Relaxed structures from a DFT study of an O vacancy holding one H in amorphous In-Ga-Zn oxide (In:Ga:Zn = 3:1:2)

They can include metastable forms and reference structures, such as a clean host or a free molecule. Learned potentials proposed many of the starting structures, and made any amorphous part.

A periodic cell (Ga12In36O96Zn24), relaxed in r2SCAN:
168
Lattice="12.9662 0 0 0 12.9662 0 0 0 12.9662" pbc="T T T"
O 3.877 3.593 0.019
Zn 4.488 6.972 0.088
O 6.727 8.508 0.132
Zn 3.539 12.298 0.28
In 10.53 2.216 0.439
O 8.693 3.164 0.445
Ga 8.627 12.141 0.385
In 12.159 5.412 0.589
Zn 7.258 1.957 0.836
O 0.992 4.424 0.865
O 5.911 5.766 0.94
O 12.392 12.162 0.865
In 11.106 9.448 1.079
O 1.97 0.042 1.165
Zn 8.6 4.905 1.163
O 9.468 8.25 1.194
O 4.965 11.146 1.202
O 7.36 0.066 1.395
In 0.87 10.776 1.495
O 9.67 11.098 1.506
Zn 4.879 4.239 1.566
O 12.042 7.335 1.663
O 1.59 8.689 1.733
O 10.576 4.879 1.852
O 4.446 7.858 1.891
In 3.571 9.675 1.934
In 6.691 7.55 1.979
O 6.184 2.933 2.085
O 10.357 1.474 2.446
Ga 1.732 4.212 2.556
O 8.213 6.093 2.632
O 3.435 4.912 2.712
In 5.858 12.295 2.701
In 11.27 12.405 2.674
In 10.188 6.935 2.752
O 12.107 10.295 2.766
Zn 0.598 7.45 2.89
O 6.978 9.509 2.904
O 4.322 0.736 3.093
Zn 10.27 3.429 3.074
O 2.346 10.975 3.115
In 2.202 0.554 3.199
O 1.499 2.575 3.374
O 0.722 5.55 3.386
In 8.839 10.189 3.465
In 3.952 6.662 3.726
O 0.003 0.099 3.845
Zn 8.966 0.997 3.943
In 5.554 2.195 3.914
O 6.027 6.944 3.954
O 10.045 8.64 4.074
O 9.668 11.986 4.113
O 7.003 0.61 4.187
O 8.667 3.391 4.247
In 7.277 5.123 4.274
Zn 12.804 2.01 4.388
O 11.652 3.523 4.516
O 10.943 6.15 4.528
O 5.261 11.202 4.493
O 3.767 8.708 4.605
Zn 11.788 9.388 4.567
Zn 1.972 9.65 4.582
O 5.556 4.042 4.745
Ga 12.469 5.162 4.69
O 0.575 8.304 4.691
In 6 9.079 4.726
O 2.391 0.284 5.328
O 10.351 1.187 5.372
O 7.703 10.309 5.511
O 3.46 6.196 5.726
In 3.632 11.63 5.803
In 6.79 12.182 5.776
In 9.937 3.161 5.907
O 11.721 10.785 5.922
In 0.283 12.406 5.89
O 8.092 5.886 5.988
O 1.647 10.81 6.184
O 0.237 1.753 6.313
O 0.311 5.639 6.255
In 10.067 6.742 6.292
In 10.156 12.201 6.313
In 4.206 4.386 6.388
Ga 0.524 7.459 6.419
O 4.322 2.278 6.569
O 6.111 8.123 6.614
In 3.975 7.956 6.84
O 11.765 8.001 6.798
O 8.281 0.024 6.934
In 2.248 1.792 6.862
O 5.137 12.548 6.991
O 10.396 4.795 7.125
Ga 7.014 6.612 7.293
Zn 8.044 9.527 7.255
O 3.96 10.076 7.27
O 2.246 3.821 7.548
O 1.853 8.132 7.531
O 5.646 5.234 7.59
O 8.926 7.85 7.59
O 11.95 12.762 7.622
Zn 11.868 1.743 7.793
O 9.923 2.301 7.913
Zn 0.451 4.65 7.915
In 11.483 9.707 7.928
O 9.634 10.66 7.958
Zn 1.96 10.139 8.098
In 5.286 1.343 8.215
Ga 8.575 1.096 8.372
O 1.946 0.552 8.537
O 7.135 2.212 8.711
Ga 10.325 4.069 8.821
In 5.025 11.002 8.816
O 12.152 3.458 8.926
O 4.307 7.596 8.918
O 6.916 10.025 8.872
O 0.498 6.19 9.141
O 0.153 10.504 9.067
O 7.167 6.704 9.171
Zn 2.64 3.48 9.402
In 0.269 12.579 9.396
In 2.341 7.101 9.515
Zn 9.173 7.377 9.464
O 5.777 12.751 9.529
In 5.216 5.638 9.581
O 4.019 2.129 9.717
O 3.002 11.149 9.665
O 8.857 0.015 9.817
O 10.443 5.82 9.8
O 11.345 8.444 9.77
In 8.674 10.76 9.966
O 3.205 5.23 10.133
Ga 12.043 6.772 10.127
O 11.744 0.973 10.173
O 9.162 3.504 10.222
In 6.284 8.398 10.223
Zn 3.003 0.245 10.272
Ga 7.462 2.894 10.421
O 8.441 8.722 10.716
O 6.14 4.123 10.845
O 1.932 8.674 10.825
Zn 12.119 9.91 10.836
Ga 10.372 0.002 10.889
O 10.589 11.14 10.878
In 12.537 2.792 10.972
O 1.541 3.208 10.951
O 5.001 9.933 11.067
Ga 3.118 10.051 11.162
O 5.445 6.836 11.34
O 1.249 12.839 11.276
Zn 6.329 12.819 11.327
Zn 9.705 4.897 11.471
In 4.773 2.401 11.655
O 6.813 1.729 11.765
O 4.338 0.309 11.856
O 12.677 6.608 11.875
O 7.557 11.413 11.972
Zn 6.683 5.531 12.142
O 11.26 4.001 12.171
In 2.31 4.688 12.185
O 8.537 6.008 12.434
Zn 8.528 8.024 12.514
O 9.73 0.451 12.551
O 2.646 6.637 12.704
In 1.109 8.013 12.698
O 12.667 9.615 12.676
Zn 6.096 10.255 12.776
Ga 0.555 0.351 12.915
O 12.514 1.848 12.885
O 2.67 10.465 12.94

A periodic cell (Ga12HIn36O95Zn24, charge +1), relaxed in r2SCAN:
168
Lattice="12.9662 0 0 0 12.9662 0 0 0 12.9662" pbc="T T T"
O 12.426 1.79 0.01
O 3.918 3.637 0.007
Zn 4.498 6.934 0.065
O 6.83 8.636 0.12
O 8.537 3.29 0.256
In 10.844 10.255 0.253
Zn 3.383 12.246 0.276
In 12.202 5.221 0.536
In 10.478 2.441 0.589
Zn 7.099 2.123 0.764
O 12.158 11.996 0.822
O 1.076 4.358 0.885
O 5.999 5.785 0.928
O 9.855 8.539 0.886
Zn 8.609 4.946 1.148
Ga 8.906 12.852 1.131
O 4.912 11.157 1.211
O 1.758 12.823 1.2
O 7.137 0.207 1.328
In 0.757 10.634 1.55
Zn 4.917 4.277 1.551
O 10.653 4.332 1.645
O 12.208 6.999 1.651
O 9.525 11.217 1.652
O 1.597 8.609 1.776
In 6.706 7.577 1.926
O 4.469 7.84 1.857
In 3.553 9.644 1.886
O 6.234 3.05 2.193
O 9.964 1.013 2.279
Ga 1.801 4.137 2.572
O 8.454 6.225 2.572
In 10.353 7.346 2.552
O 3.486 4.889 2.716
In 5.775 12.34 2.702
Zn 0.679 7.317 2.924
O 7.038 9.44 2.936
O 12.108 10.278 2.879
In 11.282 12.254 2.885
O 4.273 0.794 3.076
O 2.349 10.932 3.1
In 2.168 0.478 3.2
O 1.524 2.509 3.374
Zn 10.197 4.304 3.44
O 0.875 5.46 3.497
In 8.851 10.16 3.568
In 3.966 6.639 3.731
O 12.955 0.108 3.88
O 6.057 6.9 3.883
Zn 8.94 1.002 4.018
In 5.519 2.225 3.961
O 6.979 0.628 4.214
In 7.275 5.178 4.235
O 10.062 8.605 4.199
O 8.667 3.529 4.317
O 10.917 6.042 4.307
O 9.624 11.928 4.281
Zn 12.823 2.029 4.395
O 5.278 11.207 4.48
O 11.668 3.526 4.585
O 3.816 8.673 4.607
Zn 11.877 9.37 4.637
Zn 2.007 9.625 4.55
Ga 12.535 5.14 4.712
O 0.679 8.229 4.673
In 5.995 9.057 4.719
O 5.582 4.066 4.814
O 2.391 0.238 5.338
O 10.364 1.175 5.347
O 7.662 10.252 5.56
O 3.473 6.185 5.739
In 3.657 11.606 5.804
In 6.816 12.164 5.784
In 9.943 3.101 5.949
In 0.298 12.369 5.924
O 8.075 6.035 5.952
O 11.746 10.772 5.981
In 10.074 6.766 6.158
O 1.675 10.77 6.152
O 0.261 1.738 6.303
O 0.296 5.615 6.293
In 4.154 4.342 6.392
Ga 0.604 7.419 6.402
In 10.184 12.188 6.394
O 4.322 2.228 6.546
O 11.826 7.978 6.607
O 6.101 8.079 6.611
In 2.259 1.736 6.88
In 3.963 7.944 6.859
O 8.291 0.015 6.96
O 5.162 12.507 7.014
O 10.332 4.801 7.1
Ga 6.865 6.489 7.239
Zn 8.016 9.411 7.261
O 3.971 10.051 7.276
O 2.239 3.78 7.534
O 5.603 5.142 7.631
O 9.318 8.043 7.625
O 1.869 8.105 7.56
O 11.94 12.806 7.629
Zn 11.895 1.766 7.762
O 9.918 2.258 7.936
Zn 0.439 4.586 7.923
In 11.383 9.507 7.92
O 9.69 10.709 8.002
Zn 1.96 10.135 8.053
In 5.28 1.307 8.225
Ga 8.575 1.052 8.425
O 1.881 0.525 8.573
O 7.124 2.145 8.751
Ga 10.305 4.055 8.808
In 5.003 10.977 8.839
O 12.131 3.402 8.931
O 4.298 7.546 8.943
O 6.913 10.017 8.856
O 0.144 10.495 8.942
O 0.507 6.127 9.121
O 7.198 6.729 9.06
Zn 2.578 3.449 9.4
Zn 9.134 7.28 9.403
In 0.174 12.548 9.407
In 2.322 7.054 9.539
In 5.201 5.607 9.619
O 5.643 12.735 9.614
O 3.986 2.131 9.672
O 2.955 11.088 9.677
O 10.432 5.798 9.781
O 11.545 8.412 9.803
In 8.735 10.693 9.874
O 8.814 12.885 9.862
O 3.193 5.184 10.139
Ga 12.054 6.67 10.134
O 9.106 3.512 10.181
In 6.299 8.384 10.204
Zn 2.928 0.179 10.275
O 11.636 0.846 10.28
Ga 7.435 2.854 10.457
O 8.456 8.707 10.648
Zn 12.868 9.584 10.658
O 1.784 8.659 10.811
O 6.147 4.123 10.855
In 12.515 2.652 10.995
O 1.51 3.158 10.968
O 4.953 9.844 11.051
Ga 10.222 12.96 11.069
Ga 3.083 9.975 11.164
O 5.522 6.821 11.345
O 10.296 11.106 11.322
O 1.133 12.758 11.302
Zn 6.142 12.766 11.442
Zn 9.666 4.858 11.459
In 4.682 2.397 11.608
O 6.692 1.685 11.751
O 12.749 6.454 11.848
O 4.173 0.323 11.893
O 11.263 3.958 12.047
H 7.047 11.492 11.984
Zn 6.768 5.51 12.13
In 2.304 4.671 12.168
O 8.604 6.084 12.422
Zn 8.609 8.073 12.487
O 9.59 0.709 12.604
O 2.667 6.654 12.603
O 12.767 9.611 12.608
In 1.006 7.874 12.828
Zn 6.051 10.326 12.758
Ga 0.374 0.234 12.93
O 2.667 10.385 12.93

A periodic cell (Ga12HIn36O95Zn24, charge +1), relaxed in HSE06:
168
Lattice="12.9662 0 0 0 12.9662 0 0 0 12.9662" pbc="T T T"
O 12.42 1.772 0
Zn 4.49 6.933 0.065
O 6.846 8.625 0.149
In 10.857 10.254 0.244
O 8.56 3.268 0.265
Zn 3.38 12.242 0.289
In 12.191 5.219 0.542
In 10.487 2.426 0.594
Zn 7.117 2.099 0.741
O 12.179 11.98 0.824
O 1.068 4.38 0.893
O 5.983 5.792 0.918
O 9.885 8.539 0.86
Zn 8.627 4.936 1.141
Ga 8.921 12.834 1.133
O 4.914 11.147 1.223
O 1.762 12.832 1.218
O 7.156 0.188 1.35
Zn 4.898 4.283 1.536
In 0.756 10.62 1.561
O 10.662 4.304 1.65
O 12.164 6.964 1.685
O 1.577 8.597 1.748
O 9.543 11.205 1.655
In 6.694 7.563 1.936
O 4.463 7.845 1.869
In 3.54 9.633 1.855
O 6.206 3.029 2.14
O 9.984 0.987 2.277
In 10.326 7.361 2.548
Ga 1.792 4.162 2.579
O 8.457 6.219 2.569
O 3.48 4.901 2.723
In 5.76 12.34 2.7
Zn 0.65 7.325 2.92
O 12.13 10.296 2.892
In 11.301 12.246 2.882
O 7.05 9.409 2.963
O 4.28 0.798 3.083
O 2.354 10.893 3.074
In 2.17 0.516 3.2
O 1.515 2.525 3.362
Zn 10.208 4.335 3.448
O 0.869 5.47 3.516
In 8.844 10.171 3.569
In 3.98 6.631 3.744
O 12.957 0.116 3.885
In 5.56 2.223 3.911
O 6.059 6.878 3.877
Zn 8.959 0.96 4.014
O 6.986 0.621 4.211
O 10.064 8.633 4.164
O 8.671 3.566 4.325
In 7.279 5.187 4.266
O 10.908 6.061 4.334
O 9.647 11.916 4.282
Zn 12.829 2.044 4.402
O 5.277 11.217 4.479
O 11.664 3.539 4.604
O 3.825 8.65 4.627
Zn 11.866 9.384 4.641
Zn 2.022 9.622 4.554
Ga 12.524 5.155 4.723
O 0.67 8.242 4.673
In 5.987 9.067 4.724
O 5.607 4.025 4.822
O 2.406 0.258 5.328
O 10.349 1.179 5.362
O 7.65 10.264 5.559
O 3.508 6.162 5.742
In 3.671 11.636 5.806
In 6.822 12.172 5.78
In 9.929 3.103 5.942
In 0.308 12.382 5.918
O 8.068 6.044 5.969
O 11.763 10.789 5.989
O 1.697 10.801 6.139
In 10.073 6.747 6.188
O 0.268 1.724 6.304
O 0.272 5.637 6.304
In 4.181 4.331 6.401
Ga 0.584 7.437 6.395
In 10.203 12.189 6.395
O 4.298 2.238 6.6
O 11.809 7.995 6.613
O 6.085 8.078 6.596
In 3.956 7.942 6.846
In 2.25 1.743 6.895
O 5.184 12.518 7.005
O 8.309 12.948 6.963
O 10.31 4.79 7.103
Ga 6.855 6.507 7.246
Zn 8.036 9.43 7.256
O 3.984 10.06 7.255
O 2.225 3.776 7.544
O 1.862 8.112 7.54
O 5.606 5.149 7.643
O 9.293 8.024 7.618
O 11.954 12.806 7.628
Zn 11.883 1.765 7.755
O 9.902 2.256 7.925
Zn 0.437 4.598 7.932
In 11.417 9.527 7.925
Zn 1.972 10.145 8.038
O 9.713 10.69 8.006
In 5.257 1.304 8.238
Ga 8.577 1.038 8.416
O 1.895 0.511 8.568
O 7.11 2.103 8.751
Ga 10.299 4.049 8.806
In 5.01 10.957 8.819
O 12.114 3.397 8.93
O 4.273 7.54 8.917
O 6.925 10.03 8.864
O 0.153 10.515 8.944
O 0.504 6.132 9.14
O 7.179 6.751 9.063
Zn 2.587 3.464 9.412
Zn 9.127 7.279 9.398
In 0.189 12.562 9.406
In 2.315 7.054 9.516
In 5.187 5.629 9.619
O 5.532 12.728 9.623
O 3.985 2.144 9.691
O 2.972 11.059 9.669
O 10.431 5.799 9.784
O 11.565 8.417 9.787
In 8.759 10.682 9.87
O 8.823 12.869 9.85
O 3.191 5.205 10.142
Ga 12.048 6.674 10.144
O 9.081 3.519 10.159
In 6.321 8.394 10.209
Zn 2.957 0.153 10.274
O 11.643 0.836 10.286
Ga 7.409 2.868 10.429
O 8.458 8.712 10.651
Zn 12.887 9.579 10.651
O 6.14 4.14 10.837
O 1.8 8.644 10.806
In 12.504 2.647 10.998
O 1.472 3.205 10.959
O 4.97 9.827 11.049
Ga 10.221 12.957 11.067
Ga 3.103 9.956 11.153
O 5.517 6.842 11.333
O 10.288 11.107 11.33
O 1.139 12.762 11.299
Zn 6.115 12.777 11.429
Zn 9.667 4.836 11.453
In 4.673 2.399 11.614
O 6.676 1.7 11.729
O 4.166 0.342 11.921
O 12.718 6.474 11.868
H 7.035 11.501 11.981
O 11.267 3.95 12.054
Zn 6.757 5.528 12.12
In 2.289 4.675 12.171
O 8.602 6.065 12.417
Zn 8.613 8.059 12.494
O 9.598 0.695 12.608
O 2.655 6.644 12.615
O 12.775 9.609 12.604
In 1.011 7.875 12.807
Zn 6.056 10.309 12.773
Ga 0.386 0.226 12.931
O 2.688 10.376 12.913
O 3.901 3.644 12.953

A periodic cell (Ga12In36O96Zn24), relaxed in HSE06:
168
Lattice="12.9662 0 0 0 12.9662 0 0 0 12.9662" pbc="T T T"
Zn 4.476 6.97 0.088
O 6.731 8.501 0.158
Zn 3.546 12.308 0.295
In 10.542 2.183 0.447
Ga 8.631 12.13 0.392
O 8.727 3.136 0.507
In 12.15 5.408 0.593
Zn 7.267 1.943 0.82
O 0.986 4.446 0.879
O 5.895 5.77 0.931
O 12.44 12.166 0.889
In 11.111 9.425 1.103
O 2.001 0.096 1.177
Zn 8.621 4.908 1.156
O 9.496 8.223 1.169
O 4.971 11.138 1.212
O 7.358 0.048 1.401
In 0.87 10.75 1.497
O 9.675 11.086 1.507
Zn 4.856 4.244 1.55
O 12.035 7.319 1.674
O 1.582 8.677 1.702
O 10.582 4.885 1.862
O 4.435 7.864 1.906
In 3.561 9.669 1.89
O 6.151 2.914 2.036
In 6.675 7.536 1.989
O 10.388 1.455 2.452
Ga 1.726 4.232 2.569
O 8.206 6.09 2.634
O 3.43 4.925 2.724
In 5.844 12.295 2.702
In 11.301 12.39 2.681
In 10.18 6.932 2.753
O 12.116 10.294 2.759
Zn 0.589 7.454 2.89
O 6.995 9.479 2.929
O 4.338 0.743 3.113
Zn 10.266 3.422 3.077
O 2.352 10.941 3.082
In 2.216 0.593 3.203
O 1.497 2.589 3.37
O 0.717 5.554 3.41
In 8.838 10.193 3.465
In 3.963 6.66 3.741
O 0.015 0.1 3.858
Zn 8.992 0.958 3.936
In 5.606 2.195 3.873
O 6.024 6.932 3.952
O 10.061 8.66 4.027
O 9.696 11.967 4.112
O 7.018 0.599 4.179
O 8.668 3.409 4.254
In 7.286 5.135 4.287
Zn 12.815 2.021 4.395
O 11.644 3.529 4.527
O 10.926 6.165 4.538
O 5.265 11.209 4.493
O 3.778 8.688 4.638
Zn 11.787 9.398 4.575
Zn 1.992 9.651 4.581
Ga 12.449 5.172 4.696
O 0.58 8.315 4.691
In 5.995 9.082 4.728
O 5.594 4.006 4.757
O 2.411 0.302 5.324
O 10.342 1.183 5.381
O 7.694 10.313 5.512
O 3.489 6.176 5.732
In 3.65 11.658 5.81
In 6.802 12.184 5.769
In 9.929 3.151 5.9
O 11.735 10.797 5.931
In 0.298 12.415 5.891
O 8.081 5.911 5.99
O 1.671 10.838 6.169
O 0.247 1.746 6.314
O 0.279 5.657 6.262
In 10.065 6.728 6.31
In 10.178 12.202 6.316
In 4.234 4.376 6.389
Ga 0.51 7.472 6.413
O 4.302 2.292 6.62
O 6.095 8.122 6.602
In 3.966 7.96 6.831
O 11.753 8.02 6.79
In 2.242 1.796 6.879
O 8.301 12.964 6.93
O 5.163 12.561 6.98
O 10.361 4.782 7.119
Ga 6.994 6.621 7.288
Zn 8.06 9.535 7.254
O 3.968 10.091 7.264
O 1.846 8.141 7.517
O 2.228 3.813 7.562
O 5.647 5.232 7.602
O 8.931 7.852 7.584
O 11.965 12.766 7.618
Zn 11.864 1.743 7.787
O 9.912 2.294 7.902
Zn 0.453 4.66 7.922
In 11.492 9.711 7.934
O 9.651 10.654 7.967
Zn 1.965 10.15 8.085
In 5.266 1.338 8.226
Ga 8.574 1.084 8.359
O 1.949 0.534 8.529
O 7.122 2.181 8.699
Ga 10.315 4.063 8.813
In 5.026 10.991 8.811
O 12.132 3.457 8.929
O 4.283 7.593 8.896
O 6.92 10.037 8.879
O 0.495 6.205 9.148
O 0.147 10.521 9.067
O 7.148 6.73 9.16
Zn 2.647 3.494 9.416
In 0.276 12.586 9.398
In 2.333 7.106 9.504
Zn 9.163 7.378 9.457
O 5.713 12.746 9.538
In 5.2 5.663 9.577
O 4.009 2.127 9.732
O 3.012 11.131 9.667
O 8.853 0.007 9.807
O 10.44 5.822 9.796
O 11.354 8.445 9.764
In 8.681 10.751 9.964
O 3.202 5.251 10.13
Ga 12.037 6.772 10.13
O 11.744 0.961 10.178
O 9.134 3.516 10.197
In 6.295 8.407 10.222
Zn 3.016 0.23 10.279
Ga 7.435 2.911 10.385
O 8.435 8.723 10.718
O 6.124 4.135 10.818
O 1.945 8.659 10.835
Zn 12.098 9.91 10.845
Ga 10.363 -0.001 10.882
O 1.501 3.261 10.943
O 10.574 11.142 10.874
In 12.523 2.785 10.972
O 5.005 9.915 11.07
Ga 3.125 10.04 11.162
O 5.443 6.856 11.328
Zn 6.331 12.833 11.317
O 1.253 12.859 11.275
Zn 9.712 4.882 11.458
O 6.807 1.753 11.745
In 4.769 2.401 11.654
O 4.348 0.323 11.876
O 12.653 6.608 11.883
O 7.555 11.42 11.975
Zn 6.663 5.538 12.13
O 11.257 3.986 12.179
In 2.295 4.693 12.19
O 8.525 5.978 12.424
O 9.731 0.439 12.549
Zn 8.517 8 12.517
O 2.632 6.632 12.704
In 1.093 8 12.686
O 12.65 9.6 12.685
Zn 6.107 10.247 12.778
Ga 0.584 0.359 12.928
O 12.51 1.834 12.873
O 2.675 10.479 12.932
O 3.865 3.599 12.958

A periodic cell (Ga12In36O96Zn24), relaxed in r2SCAN:
168
Lattice="12.9662 0 0 0 12.9662 0 0 0 12.9662" pbc="T T T"
O 3.905 3.641 0.021
O 2.669 10.402 0.027
Zn 4.436 6.905 0.111
O 6.888 8.565 0.061
O 8.548 3.289 0.244
In 10.912 10.273 0.34
Zn 3.422 12.247 0.292
Ga 8.435 12.363 0.375
In 10.45 2.37 0.481
In 12.192 5.19 0.548
Zn 7.152 2.109 0.803
O 12.211 12.076 0.763
O 1.045 4.282 0.892
O 5.965 5.773 0.95
O 9.863 8.581 1.01
Zn 8.681 4.936 1.173
O 1.796 12.877 1.192
O 4.923 11.15 1.256
O 7.16 0.233 1.372
O 9.478 11.345 1.513
Zn 4.905 4.256 1.572
O 12.237 7.013 1.619
In 0.783 10.701 1.551
O 10.625 4.393 1.665
O 4.493 7.875 1.838
In 6.716 7.571 1.909
O 1.581 8.652 1.87
In 3.55 9.659 2.01
O 6.226 3.03 2.197
O 10.259 1.438 2.451
O 8.414 6.248 2.548
Ga 1.784 4.16 2.586
In 10.358 7.241 2.605
O 3.466 4.915 2.71
In 5.78 12.369 2.717
In 11.235 12.465 2.721
O 12.003 10.407 2.752
O 7.033 9.481 2.886
Zn 0.649 7.332 2.979
O 4.273 0.807 3.108
In 2.17 0.492 3.207
Zn 10.287 3.35 3.191
O 2.311 10.992 3.15
O 1.547 2.532 3.409
In 8.889 10.21 3.381
O 0.816 5.461 3.49
In 3.999 6.657 3.71
O 12.946 0.134 3.873
O 6.081 6.937 3.882
Zn 8.916 0.977 3.96
In 5.519 2.24 3.99
O 10.041 8.674 4.13
O 6.965 0.631 4.225
In 7.328 5.167 4.183
O 9.636 11.979 4.168
O 8.641 3.426 4.262
Zn 12.872 2.051 4.432
O 10.938 6.168 4.368
O 3.782 8.711 4.498
Zn 11.804 9.492 4.503
O 5.273 11.198 4.475
O 11.647 3.502 4.605
Zn 1.962 9.617 4.587
Ga 12.435 5.158 4.679
O 0.529 8.304 4.707
In 6.042 9.068 4.713
O 5.592 4.111 4.769
O 2.395 0.262 5.348
O 10.282 1.192 5.402
O 7.702 10.275 5.555
O 3.475 6.202 5.707
In 3.654 11.62 5.797
In 6.819 12.154 5.771
In 9.866 3.161 5.946
O 8.065 5.917 5.941
In 0.296 12.391 5.902
O 11.725 10.774 5.97
In 10.027 6.773 6.16
O 1.661 10.794 6.166
O 0.276 1.746 6.342
O 0.246 5.638 6.259
In 10.165 12.181 6.336
In 4.241 4.4 6.396
Ga 0.466 7.452 6.431
O 4.36 2.266 6.505
O 6.069 8.108 6.596
O 11.704 7.961 6.822
In 2.29 1.776 6.871
In 3.958 7.918 6.856
O 5.182 12.502 7.006
O 8.295 12.901 7.004
O 10.334 4.82 7.106
O 3.968 10.04 7.229
Ga 7.021 6.64 7.292
Zn 8.053 9.547 7.323
O 2.267 3.815 7.522
O 1.812 8.121 7.521
O 5.65 5.262 7.624
O 8.881 7.818 7.56
O 11.965 12.777 7.628
Zn 11.852 1.75 7.748
O 9.911 2.284 7.932
Zn 0.444 4.606 7.877
In 11.488 9.649 7.979
Zn 1.986 10.114 8.049
O 9.665 10.617 8.082
In 5.257 1.307 8.199
Ga 8.614 1.042 8.414
O 2.042 0.489 8.54
O 7.12 2.071 8.762
Ga 10.314 4.084 8.804
In 4.996 10.873 8.84
O 12.134 3.425 8.901
O 4.215 7.588 8.94
O 6.92 10.025 8.975
O 0.205 10.535 8.995
O 0.484 6.127 9.112
O 7.128 6.757 9.2
Zn 2.621 3.516 9.394
Zn 9.11 7.292 9.424
In 0.303 12.602 9.381
In 2.275 7.081 9.53
In 5.191 5.686 9.608
O 5.321 12.724 9.638
O 4.066 2.249 9.653
O 2.97 10.969 9.692
O 10.425 5.831 9.78
O 11.58 8.456 9.831
O 8.922 12.905 9.842
Ga 12.049 6.702 10.136
In 8.707 10.737 10.062
Zn 3.115 0.1 10.244
O 11.728 0.876 10.22
O 9.093 3.547 10.154
O 3.181 5.242 10.182
Ga 7.422 2.889 10.427
In 6.394 8.408 10.444
O 8.559 8.692 10.71
Zn 12.891 9.611 10.717
O 6.152 4.164 10.845
In 12.534 2.714 10.948
O 1.532 3.178 10.942
O 1.778 8.622 10.901
Ga 10.353 12.959 11.03
Ga 3.09 9.93 11.236
O 4.972 9.865 11.159
O 10.443 11.112 11.334
O 1.243 12.76 11.276
Zn 9.648 4.876 11.45
O 5.433 6.826 11.399
Zn 6.146 12.814 11.352
In 4.71 2.438 11.614
O 6.723 1.713 11.731
O 12.721 6.44 11.854
O 4.218 0.371 11.956
O 11.237 3.953 12.03
O 7.437 11.487 11.991
In 2.288 4.67 12.186
Zn 6.742 5.531 12.156
O 8.6 6.082 12.442
Zn 8.728 8.059 12.549
O 9.597 0.625 12.569
O 12.8 9.624 12.665
O 2.589 6.612 12.775
Ga 0.454 0.279 12.873
O 12.431 1.794 12.885
In 0.941 7.844 12.933
Zn 6.066 10.269 12.868
